Relaxed structures: CdGa4Bi4S

One point defect at a time was put into CdGa4Bi4S: Bi vacancy (site 3 of 4); Bi vacancy (site 4 of 4); Li interstitial. The perfect cell has 30 atoms. Its lattice was held, and the atoms relaxed.

CdGa4Bi4S (Cm), relaxed in PBEsol:
{"group": "Cm", "cell": {"a": 7.677, "b": 4.432, "c": 18.022, "beta": 98.16}, "sites": [["Bi", "2a", 0.0529, 0, 0.1583], ["Bi", "2a", 0.2593, 0, 0.7749], ["Bi", "2a", 0.3553, 0.5, 0.5697], ["Bi", "2a", 0.4554, 0, 0.3639], ["Cd", "2a", 0.4987, 0.5, 0.9982], ["Ga", "2a", 0.1095, 0.5, 0.8257], ["Ga", "2a", 0.2061, 0, 0.6218], ["Ga", "2a", 0.3063, 0.5, 0.4168], ["Ga", "2a", 0.4039, 0, 0.2109], ["S", "2a", 0.1515, 0.5, 0.9563]]}

A neutral Bi vacancy (site 3 of 4) in CdGa4Bi4S (Cm), 30-atom cell, spin-polarized, relaxed in PBEsol:
29
Lattice="0 7.6766 0 6.6481 3.8383 0 -2.216 -1.2794 -17.8395" pbc="T T T"
Bi -0.003 2.564 -15.136
Bi 4.431 2.558 -15.094
Bi 2.219 6.392 -15.136
Ga 2.196 1.268 -14.142
Ga 0.013 5.111 -14.135
Ga 4.433 5.132 -14.135
Bi 2.199 1.27 -11.397
Bi -0.014 5.11 -11.395
Bi 4.418 5.11 -11.395
Ga -0.021 -0.012 -10.353
Ga 2.206 3.826 -10.363
Ga 4.417 7.674 -10.363
Bi -0.321 -0.186 -7.629
Bi 2.531 3.656 -7.644
Bi 4.432 8.04 -7.644
Ga -0.002 2.562 -7.014
Ga 2.218 6.394 -7.014
Bi 0.007 2.566 -4.253
Bi 2.226 6.4 -4.253
Ga 4.44 2.564 -3.731
Ga 2.298 1.327 -3.322
Ga 4.442 5.03 -3.33
Ga -0.071 5.17 -3.33
S 2.232 1.289 -0.954
S -0.001 5.135 -0.96
S 4.447 5.108 -0.96
Cd 0.01 0.006 -0.155
Cd 2.223 3.847 -0.184
Cd 4.443 7.678 -0.184

A neutral Bi vacancy (site 4 of 4) in CdGa4Bi4S (Cm), 30-atom cell, relaxed in PBEsol:
29
Lattice="0 7.6766 0 6.6481 3.8383 0 -2.216 -1.2794 -17.8395" pbc="T T T"
Cd 0.012 2.558 -17.619
Cd 2.221 6.409 -17.619
Bi -0.128 2.806 -14.792
Bi 2.366 6.163 -14.792
Ga 4.779 4.399 -14.25
Ga -0.449 5.778 -14.25
Ga 2.159 1.246 -14.216
Bi 0.018 5.143 -11.487
Bi 4.463 5.121 -11.487
Bi 2.188 1.263 -11.403
Ga 2.259 3.845 -10.492
Ga 4.46 7.71 -10.492
Ga -0.049 -0.028 -10.394
Bi 0.022 0.013 -7.655
Bi 2.215 3.852 -7.724
Bi 4.443 7.669 -7.724
Ga 4.431 2.558 -6.766
Ga 0.011 2.581 -6.726
Ga 2.241 6.396 -6.726
Bi -0.002 2.552 -3.978
Bi 4.431 2.558 -4.013
Bi 2.209 6.398 -3.978
Ga 2.23 1.287 -3.035
Ga -0.011 5.114 -3.044
Ga 4.423 5.111 -3.044
S 2.203 1.272 -0.677
S 4.467 5.089 -0.7
S -0.007 5.162 -0.7
Cd 0.011 0.006 -0.505

A neutral Li interstitial in CdGa4Bi4S (Cm), 30-atom cell, relaxed in PBEsol:
31
Lattice="0 7.6766 0 6.6481 3.8383 0 -2.216 -1.2794 -17.8395" pbc="T T T"
Bi 0.069 2.462 -15.106
Bi 2.238 6.382 -15.106
Bi 4.554 10.223 -15.103
Ga 0.072 4.984 -14.136
Ga 4.424 5.123 -14.136
Ga 2.365 8.96 -14.143
Li 0.073 7.636 -13.204
Bi 0.067 5.075 -11.373
Bi 4.5 5.073 -11.373
Bi 2.284 8.913 -11.379
Ga 2.283 3.794 -10.459
Ga 4.499 7.633 -10.459
Ga 0.071 7.635 -10.372
Bi 2.295 3.799 -7.721
Bi 0.082 7.641 -7.656
Bi 4.509 7.64 -7.721
Ga 0.076 2.542 -6.814
Ga 2.311 6.348 -6.814
Ga 4.498 10.191 -6.814
Bi 0.06 2.517 -4.074
Bi 2.281 6.346 -4.074
Bi 4.497 10.19 -4.074
Ga 0.064 5.073 -3.183
Ga 4.497 5.072 -3.183
Ga 2.28 8.91 -3.202
S 2.291 8.917 -0.857
S 0.075 5.078 -0.835
S 4.507 5.079 -0.835
Cd 2.292 3.793 -0.143
Cd 0.082 7.641 -0.138
Cd 4.503 7.641 -0.143
